Relaxed structures from a DFT study of these cases:
- tetrakis(dimethylamido)hafnium adsorbed on a full inhibitor layer of 1,2,4-triazole (bound by triazole → C2H2N3* + ½ H2; 5.4 per nm²) on bare Cu(111)
- the reaction Hf(NMe2)4 → C8H23HfN4* + H* (by C-H scission; Hf(NMe2)4 = tetrakis(dimethylamido)hafnium) at a full inhibitor layer of 1,2,4-triazole (bound by triazole → C2H2N3* + ½ H2; 5.4 per nm²) on bare Cu(111)
- tetrakis(dimethylamido)hafnium adsorbed on a full inhibitor layer of 1,2,4-triazole (bound by triazole → C2H2N3* + ½ H2; 5.4 per nm²), less one molecule per cell, on bare Cu(111)
- the reaction Hf(NMe2)4 → C8H23HfN4* + H* (by C-H scission; Hf(NMe2)4 = tetrakis(dimethylamido)hafnium) at a full inhibitor layer of 1,2,4-triazole (bound by triazole → C2H2N3* + ½ H2; 5.4 per nm²), less one molecule per cell, on bare Cu(111)

They can include metastable forms and reference structures, such as a clean host or a free molecule. Learned potentials proposed many of the starting structures, and made any amorphous part.

A slab (C22Cu108H38HfN25), relaxed in r2SCAN+rVV10 with the first 54 atoms held:
194
Lattice="13.0813 0 0 -6.5407 11.3288 0 0 0 30" pbc="T T F"
Cu 2.907 0 6
Cu 7.267 0 6
Cu 11.628 0 6
Cu 0.727 1.259 6
Cu 5.087 1.259 6
Cu 9.448 1.259 6
Cu -1.454 2.518 6
Cu 2.907 2.518 6
Cu 7.267 2.518 6
Cu 0.727 3.776 6
Cu 5.087 3.776 6
Cu 9.448 3.776 6
Cu -1.454 5.035 6
Cu 2.907 5.035 6
Cu 7.267 5.035 6
Cu -3.634 6.294 6
Cu 0.727 6.294 6
Cu 5.087 6.294 6
Cu -1.454 7.553 6
Cu 2.907 7.553 6
Cu 7.267 7.553 6
Cu -3.634 8.811 6
Cu 0.727 8.811 6
Cu 5.087 8.811 6
Cu -5.814 10.07 6
Cu -1.453 10.07 6
Cu 2.907 10.07 6
Cu 1.454 0 8.056
Cu 5.814 0 8.056
Cu 10.174 0 8.056
Cu -0.727 1.259 8.056
Cu 3.634 1.259 8.056
Cu 7.994 1.259 8.056
Cu 1.454 2.518 8.056
Cu 5.814 2.518 8.056
Cu 10.174 2.518 8.056
Cu -0.727 3.776 8.056
Cu 3.634 3.776 8.056
Cu 7.994 3.776 8.056
Cu -2.907 5.035 8.056
Cu 1.454 5.035 8.056
Cu 5.814 5.035 8.056
Cu -0.727 6.294 8.056
Cu 3.634 6.294 8.056
Cu 7.994 6.294 8.056
Cu -2.907 7.553 8.056
Cu 1.454 7.553 8.056
Cu 5.814 7.553 8.056
Cu -5.087 8.811 8.056
Cu -0.727 8.811 8.056
Cu 3.634 8.811 8.056
Cu -2.907 10.07 8.056
Cu 1.454 10.07 8.056
Cu 5.814 10.07 8.056
Cu 0.003 -0.001 10.083
Cu 10.867 1.242 10.104
Cu 2.162 1.262 10.135
Cu 6.537 1.264 10.083
Cu 0.003 2.501 10.113
Cu 4.33 2.526 10.113
Cu 2.157 3.742 10.142
Cu 6.527 3.739 10.124
Cu 10.882 3.76 10.105
Cu 0.005 5.003 10.091
Cu 4.362 5.018 10.069
Cu 8.748 5.016 10.112
Cu -2.191 6.29 10.067
Cu 2.189 6.287 10.089
Cu 6.552 6.28 10.071
Cu 0.001 7.558 10.086
Cu 4.332 7.559 10.144
Cu -2.206 8.821 10.13
Cu 2.154 8.779 10.119
Cu 6.52 8.762 10.112
Cu -4.373 10.035 10.074
Cu -0.026 10.043 10.143
Cu 4.369 10.027 10.098
Cu -2.184 11.305 10.082
Cu 2.177 11.322 10.075
Cu 8.71 2.507 10.181
Cu 8.717 7.536 10.166
Cu 5.065 1.243 12.045
Cu 5.1 6.279 12.048
Cu 7.243 10.035 12.045
Cu 7.264 0.004 12.056
Cu 11.61 2.488 12.068
Cu -1.435 5.05 12.065
Cu 2.9 5.018 12.068
Cu 7.298 5.009 12.05
Cu 0.713 6.287 12.063
Cu -1.427 7.556 12.054
Cu 2.902 10.04 12.052
Cu -3.663 11.299 12.051
Cu 5.078 11.291 12.071
Cu 0.686 1.154 12.21
Cu 9.501 1.166 12.227
Cu 2.879 2.437 12.236
Cu 7.196 2.521 12.219
Cu 9.457 3.71 12.233
Cu 0.698 3.827 12.221
Cu 5.105 3.844 12.16
Cu -3.575 6.319 12.167
Cu 2.926 7.47 12.23
Cu 7.275 7.465 12.18
Cu -3.681 8.806 12.203
Cu 0.697 8.844 12.212
Cu -1.437 10.11 12.249
Cu 5.047 8.848 12.257
N 8.724 1.158 14.047
N 0.331 1.789 14.041
N 0.298 3.164 14.039
N 4.469 3.763 14.006
N -3.21 5.736 14.002
N 7.579 1.919 14.068
N 3.5 2.793 14.106
N 9.663 4.379 14.1
N 2.239 7.604 14.11
N 6.683 7.577 14.055
N 1.22 8.531 14.099
N 5.649 8.481 14.128
N -3.384 9.431 14.057
N -2.164 10.071 14.112
C 8.795 0.577 15.248
C 4.692 4.19 15.25
C -2.887 6.147 15.231
C -4.035 9.804 15.165
C -0.013 1.423 15.278
C 7.056 1.744 15.282
C -0.061 3.517 15.274
C 6.878 7.143 15.301
C -2.181 10.769 15.251
C 3.225 2.696 15.407
C 9.867 4.08 15.384
C 2.46 7.314 15.383
C 5.313 8.534 15.417
C 0.907 8.758 15.362
H -5.028 9.451 15.399
H 5.414 4.962 15.479
H -2.674 7.182 15.452
H 3.059 11.24 15.525
H 5.198 0.039 15.575
H -0.065 0.387 15.579
H 6.149 2.234 15.602
H -0.182 4.549 15.568
H 7.639 6.419 15.553
H 3.195 6.602 15.725
H 0.148 9.45 15.686
H 2.509 1.993 15.803
H 9.788 3.075 15.769
H 4.519 9.165 15.791
N -3.319 10.624 15.941
N 7.779 0.917 16.05
N -0.26 2.466 16.08
N -2.886 5.152 16.123
N 3.947 3.546 16.155
N 6.049 7.715 16.184
N 1.661 8.024 16.204
H -1.844 8.725 17.13
H -0.818 7.278 17.211
H 2.055 4.643 17.342
H 0.65 5.721 17.508
C -1.212 8.114 17.794
H 5.298 10.06 17.92
H 10.165 0.498 17.967
C 1.516 5.308 18.031
H 4.883 8.433 18.438
N -0.147 8.895 18.381
H 8.523 0.141 18.489
N 2.367 6.362 18.533
N 3.271 9.801 18.472
H -1.236 10.71 18.466
H 4.124 5.198 18.62
H -1.883 7.692 18.558
Hf 1.829 8.361 18.552
C 4.679 9.489 18.628
C 3.029 11.219 18.664
H 1.134 4.675 18.846
C -0.669 10.029 19.116
C 3.503 5.841 19.258
H 4.123 6.653 19.643
H 5.048 9.74 19.635
H 0.139 10.6 19.58
H 9.848 0.213 19.68
H -1.346 9.708 19.923
H 3.182 5.233 20.118
H 0.097 7.041 20.56
N 1.753 8.321 20.665
H 3.342 9.592 21.138
C 0.786 7.459 21.297
C 2.64 8.916 21.625
H 1.27 6.622 21.825
H 0.193 8.005 22.047
H 3.219 8.153 22.173
H 2.085 9.484 22.389

A slab (C14Cu108H14N21), relaxed in r2SCAN+rVV10 with the first 54 atoms held:
157
Lattice="13.0813 0 0 -6.5407 11.3288 0 0 0 25" pbc="T T F"
Cu 2.907 0 6
Cu 7.267 0 6
Cu 11.628 0 6
Cu 0.727 1.259 6
Cu 5.087 1.259 6
Cu 9.448 1.259 6
Cu -1.454 2.518 6
Cu 2.907 2.518 6
Cu 7.267 2.518 6
Cu 0.727 3.776 6
Cu 5.087 3.776 6
Cu 9.448 3.776 6
Cu -1.454 5.035 6
Cu 2.907 5.035 6
Cu 7.267 5.035 6
Cu -3.634 6.294 6
Cu 0.727 6.294 6
Cu 5.087 6.294 6
Cu -1.454 7.553 6
Cu 2.907 7.553 6
Cu 7.267 7.553 6
Cu -3.634 8.811 6
Cu 0.727 8.811 6
Cu 5.087 8.811 6
Cu -5.814 10.07 6
Cu -1.453 10.07 6
Cu 2.907 10.07 6
Cu 1.454 0 8.056
Cu 5.814 0 8.056
Cu 10.174 0 8.056
Cu -0.727 1.259 8.056
Cu 3.634 1.259 8.056
Cu 7.994 1.259 8.056
Cu 1.454 2.518 8.056
Cu 5.814 2.518 8.056
Cu 10.174 2.518 8.056
Cu -0.727 3.776 8.056
Cu 3.634 3.776 8.056
Cu 7.994 3.776 8.056
Cu -2.907 5.035 8.056
Cu 1.454 5.035 8.056
Cu 5.814 5.035 8.056
Cu -0.727 6.294 8.056
Cu 3.634 6.294 8.056
Cu 7.994 6.294 8.056
Cu -2.907 7.553 8.056
Cu 1.454 7.553 8.056
Cu 5.814 7.553 8.056
Cu -5.087 8.811 8.056
Cu -0.727 8.811 8.056
Cu 3.634 8.811 8.056
Cu -2.907 10.07 8.056
Cu 1.454 10.07 8.056
Cu 5.814 10.07 8.056
Cu 10.871 1.245 10.102
Cu 2.16 1.259 10.134
Cu 6.535 1.264 10.088
Cu 0.001 2.505 10.111
Cu 4.331 2.526 10.112
Cu 2.155 3.741 10.139
Cu 6.528 3.738 10.133
Cu 10.885 3.76 10.11
Cu 0.005 5.012 10.105
Cu 4.367 5.016 10.073
Cu 8.747 5.017 10.112
Cu -2.189 6.289 10.068
Cu 2.187 6.282 10.079
Cu 6.556 6.28 10.076
Cu 0.001 7.555 10.085
Cu 4.332 7.552 10.134
Cu -2.206 8.822 10.124
Cu 2.152 8.779 10.12
Cu 6.519 8.761 10.113
Cu -4.375 10.037 10.073
Cu -0.021 10.043 10.147
Cu 4.366 10.026 10.098
Cu -6.539 11.327 10.08
Cu -2.186 11.307 10.086
Cu 2.176 11.322 10.073
Cu 8.707 2.507 10.175
Cu 8.715 7.537 10.168
Cu -1.432 7.564 12.047
Cu 7.235 10.037 12.046
Cu 7.266 0.009 12.067
Cu 5.06 1.248 12.052
Cu 11.616 2.488 12.078
Cu 2.912 5.014 12.058
Cu 7.301 5.012 12.058
Cu -1.435 5.058 12.084
Cu 0.726 6.295 12.076
Cu 5.107 6.275 12.051
Cu 2.893 10.038 12.058
Cu -3.672 11.3 12.062
Cu 5.078 11.282 12.068
Cu 0.678 1.161 12.201
Cu 9.508 1.167 12.201
Cu 2.868 2.438 12.224
Cu 7.197 2.518 12.234
Cu 9.454 3.705 12.222
Cu 0.705 3.839 12.223
Cu 5.108 3.842 12.177
Cu -3.575 6.324 12.167
Cu 2.935 7.48 12.202
Cu 7.282 7.477 12.194
Cu -3.686 8.815 12.194
Cu 5.036 8.84 12.243
Cu 0.693 8.857 12.225
Cu -1.434 10.117 12.237
N 8.763 1.139 14.013
N 0.243 1.818 13.998
N 0.289 3.195 14.042
N 4.486 3.696 14.021
N -3.142 5.716 13.98
N 2.103 7.363 13.99
N -3.386 9.472 14.026
N 7.591 1.859 14.065
N 3.494 2.742 14.081
N 9.69 4.363 14.074
N 6.656 7.566 14.056
N 1.053 8.255 14.075
N 5.52 8.343 14.095
N -2.135 10.048 14.094
C 2.098 6.688 15.147
C 8.895 0.573 15.217
C -0.125 1.432 15.225
C -2.87 6.123 15.226
C -3.974 9.75 15.195
C 7.117 1.676 15.3
C -0.048 3.527 15.292
C 4.715 4.064 15.284
C 6.828 7.114 15.302
C 0.51 8.049 15.276
C -2.07 10.617 15.301
C 3.215 2.599 15.379
C 9.825 4.066 15.367
H 2.819 5.915 15.376
C 5.101 8.3 15.362
H -4.973 9.418 15.434
H 12.841 0.391 15.49
H -2.643 7.152 15.46
H 3.199 11.278 15.47
H 6.203 2.132 15.65
H -0.091 4.551 15.635
H 5.446 4.815 15.551
H 7.652 6.474 15.581
H -0.335 8.617 15.633
H 2.48 1.9 15.747
H 4.209 8.808 15.697
H -1.188 11.132 15.652
H 9.7 3.067 15.757
N 7.898 0.885 16.048
N 1.131 7.091 15.974
N -3.188 10.449 16.018
N -0.31 2.458 16.056
N -2.939 5.132 16.116
N 5.887 7.553 16.146
N 3.953 3.401 16.159

A slab (C22Cu108H38HfN25, net moment 0.6 μB), relaxed in r2SCAN+rVV10 with the first 54 atoms held:
194
Lattice="13.0813 0 0 -6.5407 11.3288 0 0 0 30" pbc="T T F"
Cu 2.907 0 6
Cu 7.267 0 6
Cu 11.628 0 6
Cu 0.727 1.259 6
Cu 5.087 1.259 6
Cu 9.448 1.259 6
Cu -1.454 2.518 6
Cu 2.907 2.518 6
Cu 7.267 2.518 6
Cu 0.727 3.776 6
Cu 5.087 3.776 6
Cu 9.448 3.776 6
Cu -1.454 5.035 6
Cu 2.907 5.035 6
Cu 7.267 5.035 6
Cu -3.634 6.294 6
Cu 0.727 6.294 6
Cu 5.087 6.294 6
Cu -1.454 7.553 6
Cu 2.907 7.553 6
Cu 7.267 7.553 6
Cu -3.634 8.811 6
Cu 0.727 8.811 6
Cu 5.087 8.811 6
Cu -5.814 10.07 6
Cu -1.453 10.07 6
Cu 2.907 10.07 6
Cu 1.454 0 8.056
Cu 5.814 0 8.056
Cu 10.174 0 8.056
Cu -0.727 1.259 8.056
Cu 3.634 1.259 8.056
Cu 7.994 1.259 8.056
Cu 1.454 2.518 8.056
Cu 5.814 2.518 8.056
Cu 10.174 2.518 8.056
Cu -0.727 3.776 8.056
Cu 3.634 3.776 8.056
Cu 7.994 3.776 8.056
Cu -2.907 5.035 8.056
Cu 1.454 5.035 8.056
Cu 5.814 5.035 8.056
Cu -0.727 6.294 8.056
Cu 3.634 6.294 8.056
Cu 7.994 6.294 8.056
Cu -2.907 7.553 8.056
Cu 1.454 7.553 8.056
Cu 5.814 7.553 8.056
Cu -5.087 8.811 8.056
Cu -0.727 8.811 8.056
Cu 3.634 8.811 8.056
Cu -2.907 10.07 8.056
Cu 1.454 10.07 8.056
Cu 5.814 10.07 8.056
Cu 0.003 0 10.083
Cu 10.867 1.242 10.104
Cu 2.162 1.263 10.136
Cu 6.537 1.265 10.083
Cu 0.003 2.501 10.113
Cu 4.33 2.526 10.113
Cu 2.157 3.741 10.142
Cu 6.526 3.739 10.125
Cu 10.881 3.76 10.105
Cu 0.004 5.002 10.09
Cu 4.362 5.017 10.069
Cu 8.747 5.017 10.112
Cu -2.191 6.29 10.067
Cu 2.189 6.287 10.088
Cu 6.553 6.28 10.072
Cu 0.001 7.558 10.086
Cu 4.332 7.559 10.143
Cu -2.206 8.821 10.13
Cu 2.155 8.779 10.118
Cu 6.52 8.762 10.113
Cu -4.373 10.035 10.074
Cu -0.025 10.043 10.143
Cu 4.37 10.028 10.098
Cu -2.184 11.305 10.081
Cu 2.177 11.323 10.075
Cu 8.71 2.507 10.182
Cu 8.716 7.537 10.167
Cu 5.066 1.242 12.045
Cu 5.1 6.279 12.047
Cu 7.244 10.037 12.045
Cu -3.662 11.3 12.05
Cu 7.265 0.004 12.055
Cu 11.609 2.488 12.067
Cu -1.435 5.049 12.064
Cu 2.899 5.017 12.066
Cu 7.297 5.01 12.05
Cu 0.713 6.286 12.061
Cu -1.426 7.556 12.054
Cu 2.902 10.041 12.05
Cu 5.078 11.292 12.071
Cu 0.687 1.155 12.211
Cu 9.5 1.167 12.229
Cu 2.88 2.438 12.238
Cu 7.196 2.52 12.221
Cu 9.458 3.712 12.234
Cu 0.698 3.826 12.222
Cu 5.105 3.844 12.162
Cu -3.575 6.32 12.167
Cu 2.926 7.47 12.228
Cu 7.274 7.466 12.183
Cu -3.68 8.807 12.204
Cu 0.699 8.843 12.213
Cu -1.436 10.109 12.249
Cu 5.048 8.849 12.256
N 0.337 1.789 14.045
N 0.3 3.163 14.043
N 4.474 3.76 14.011
N -3.218 5.739 14.005
N 8.727 1.163 14.052
N 7.581 1.922 14.075
N 3.501 2.794 14.112
N 9.66 4.382 14.104
N 2.245 7.603 14.113
N 6.684 7.583 14.062
N 1.224 8.528 14.104
N 5.651 8.488 14.131
N -3.38 9.428 14.063
N -2.159 10.068 14.115
C -2.893 6.151 15.232
C -4.029 9.801 15.17
C 8.799 0.58 15.251
C -0.01 1.422 15.281
C 7.059 1.746 15.288
C -0.062 3.516 15.277
C 4.692 4.195 15.252
C 6.875 7.15 15.308
C -2.175 10.768 15.252
C 3.22 2.706 15.412
C 9.867 4.084 15.387
C 2.469 7.313 15.385
C 5.314 8.545 15.419
C 0.914 8.756 15.366
H -5.022 9.449 15.406
H 5.415 4.966 15.479
H -2.683 7.188 15.451
H 3.065 11.244 15.526
H 5.203 0.042 15.571
H -0.06 0.386 15.581
H 6.152 2.235 15.61
H -0.187 4.548 15.569
H 7.634 6.425 15.562
H 3.206 6.601 15.723
H 0.154 9.447 15.69
H 2.499 2.008 15.809
H 9.791 3.078 15.772
H 4.519 9.178 15.788
N -3.313 10.626 15.944
N 7.784 0.918 16.055
N -0.26 2.465 16.083
N -2.888 5.156 16.126
N 3.94 3.56 16.159
N 6.045 7.726 16.189
N 1.67 8.021 16.208
H -1.84 8.719 17.124
H -0.829 7.263 17.213
H 2.045 4.636 17.373
H 0.635 5.709 17.547
C -1.217 8.104 17.792
H 5.282 10.064 17.933
H 10.159 0.501 17.988
C 1.508 5.301 18.063
H 4.867 8.436 18.445
N -0.145 8.878 18.378
H -1.21 10.709 18.448
H 8.513 0.15 18.497
Hf 1.824 8.358 18.532
N 3.256 9.806 18.489
H 4.124 5.203 18.608
N 2.361 6.36 18.553
H -1.892 7.691 18.556
C 4.664 9.492 18.641
C 3.017 11.224 18.682
H 1.137 4.671 18.886
C -0.657 10.024 19.105
C 3.513 5.844 19.257
H 4.139 6.656 19.633
H 5.035 9.738 19.648
H 0.158 10.588 19.568
H 9.83 0.217 19.699
H -1.34 9.716 19.911
H 3.207 5.234 20.121
H 0.058 7.035 20.556
N 1.724 8.297 20.672
H 3.328 9.547 21.146
C 0.748 7.443 21.297
C 2.622 8.876 21.633
H 1.227 6.601 21.82
H 0.161 7.992 22.049
H 3.191 8.101 22.173
H 2.072 9.444 22.399
